Relaxed surfaces of Sr3Bi3Fr5Pt (Pmn21)

Miller indices refer to the conventional cell with roughly a = 5.8 Å, b = 19.4 Å, c = 9.8 Å. A slab's termination, or an adsorbate's site, needn't be the most stable one. Unless it was free, the lattice is the bulk crystal's, which may come from another functional.

A (021) slab (12 Bi, 20 Fr, 4 Pt and 12 Sr atoms), relaxed in r2SCAN+rVV10 with the first 17 atoms held:
48
Lattice="5.7244 0 0 0 27.5425 0 0 0 28.4002" pbc="T T F"
Fr 2.862 3.334 11.478
Sr 2.862 25.495 12.145
Sr 2.862 11.574 12.363
Pt 0 4.713 12.59
Fr 0 0.736 12.748
Bi 0 18.395 12.811
Fr 0 14.456 13.078
Fr 2.862 21.305 13.114
Fr 2.862 7.204 13.165
Fr 0 23.602 15.236
Fr 2.862 3.034 15.407
Fr 2.862 16.567 15.384
Bi 2.862 26.593 15.418
Fr 0 9.852 15.474
Bi 2.862 12.682 15.549
Fr 0 5.922 15.756
Sr 0 19.375 16.124
Fr 0 3.687 7.425
Fr 0 17.081 7.727
Fr 2.862 9.548 8.348
Fr 2.862 23.456 8.383
Bi 2.862 19.67 8.723
Bi 2.862 5.888 8.78
Fr 0 26.862 8.859
Sr 0 12.685 9.518
Bi 2.862 14.162 10.049
Sr 0 20.599 10.184
Pt 2.862 0.195 10.397
Sr 0 6.606 10.363
Sr 2.862 17.475 11.142
Bi 0 23.853 11.264
Bi 0 9.928 11.45
Sr 0 27.452 17.141
Sr 0 13.484 17.25
Bi 2.862 20.952 17.214
Pt 2.862 7.033 17.408
Sr 2.862 24.36 18.083
Bi 0 3.103 18.482
Fr 2.862 10.309 18.51
Bi 0 16.696 18.477
Sr 2.862 4.615 18.93
Sr 2.862 18.233 19.033
Pt 0 11.618 19.383
Fr 0 7.754 19.497
Bi 0 25.226 19.546
Fr 0 21.557 20.162
Fr 2.862 13.935 20.253
Fr 2.862 0.3 20.588

A (031) slab (12 Bi, 20 Fr, 4 Pt and 12 Sr atoms), relaxed in r2SCAN+rVV10 with the first 19 atoms held:
48
Lattice="5.7244 0 0 0 35.0804 0 0 0 30.1254" pbc="T T F"
Fr 2.862 0.056 13.552
Fr 0 12.498 13.756
Sr 0 20.193 13.753
Bi 0 32.224 13.826
Fr 2.862 9.597 13.98
Bi 0 23.616 14.202
Sr 2.862 25.447 14.726
Bi 2.862 5.693 14.773
Pt 2.862 13.854 14.897
Fr 0 28.414 14.861
Fr 0 2.725 15.181
Fr 2.862 17.194 15.475
Sr 0 6.875 16.267
Pt 0 18.765 16.295
Fr 2.862 21.32 16.369
Bi 0 10.215 16.743
Fr 2.862 30.936 16.708
Sr 0 33.834 16.882
Sr 2.862 12.048 17.185
Fr 0 5.045 8.337
Fr 2.862 1.25 8.445
Fr 0 29.941 9.109
Bi 2.862 32.67 9.568
Pt 2.862 6.123 9.923
Sr 0 33.894 10.81
Bi 0 2.22 11.164
Fr 0 16.884 11.169
Fr 2.862 22.672 11.222
Sr 2.862 3.989 11.743
Sr 0 25.952 11.75
Fr 0 6.848 11.885
Bi 2.862 27.52 11.956
Bi 2.862 19.154 12.318
Sr 2.862 30.993 12.371
Fr 0 15.224 16.977
Bi 2.862 0.537 17.62
Bi 2.862 27.034 17.697
Sr 2.862 4.049 17.825
Fr 0 24.368 18.154
Bi 0 5.197 19.091
Sr 0 28.292 19.154
Fr 2.862 7.953 19.513
Bi 0 31.707 19.67
Sr 2.862 33.32 19.941
Fr 0 1.712 20.398
Fr 2.862 25.404 21.391
Pt 0 27.104 21.659
Fr 2.862 29.429 22.005
